Relaxed crystal structures

Si2O3F2 (R-3m), relaxed in r2SCAN:
{"group": "R-3m", "cell": {"a": 5.249, "c": 11.898}, "sites": [["Si", "6c", 0, 0, 0.2084], ["O", "9d", 0.5, 0, 0.5], ["F", "6c", 0, 0, 0.3415]]}

HSi2O3F3 (P3), relaxed in r2SCAN:
{"group": "P3", "cell": {"a": 5.086, "c": 4.677}, "sites": [["Si", "1b", "1/3", "2/3", 0.103], ["Si", "1c", "2/3", "1/3", 0.89], ["F", "1b", "1/3", "2/3", 0.4397], ["F", "1c", "2/3", "1/3", 0.5542], ["O", "3d", 0.4157, 0.0011, 0.0007], ["F", "1a", 0, 0, 0.507], ["H", "1a", 0, 0, 0.3088]]}
